Relaxed crystal structures

Sr3La2Pb3 (P63/mcm), relaxed in r2SCAN:
{"group": "P6_3/mcm", "cell": {"a": 9.671, "c": 7.53}, "sites": [["La", "4d", "1/3", "2/3", 0], ["Sr", "6g", 0.2649, 0, 0.25], ["Pb", "6g", 0.6107, 0, 0.25]]}

Sr5CdPb3 (P63/mcm), relaxed in r2SCAN:
{"group": "P6_3/mcm", "cell": {"a": 10.08, "c": 7.366}, "sites": [["Sr", "4d", "1/3", "2/3", 0], ["Sr", "6g", 0.2816, 0, 0.25], ["Pb", "6g", 0.6198, 0, 0.25], ["Cd", "2b", 0, 0, 0]]}

Cs2Mg5Pb3 (P4/nmm), relaxed in r2SCAN:
{"group": "P4/nmm", "origin": 2, "cell": {"a": 5.24, "c": 24.418}, "sites": [["Mg", "2a", 0.75, 0.25, 0], ["Pb", "2c", 0.25, 0.25, 0.0642], ["Cs", "2c", 0.25, 0.25, 0.8754], ["Cs", "2c", 0.25, 0.25, 0.2339], ["Pb", "2c", 0.25, 0.25, 0.6959], ["Mg", "4f", 0.75, 0.25, 0.3621], ["Pb", "2c", 0.25, 0.25, 0.4334], ["Mg", "2c", 0.25, 0.25, 0.5691], ["Mg", "2b", 0.75, 0.25, 0.5]]}
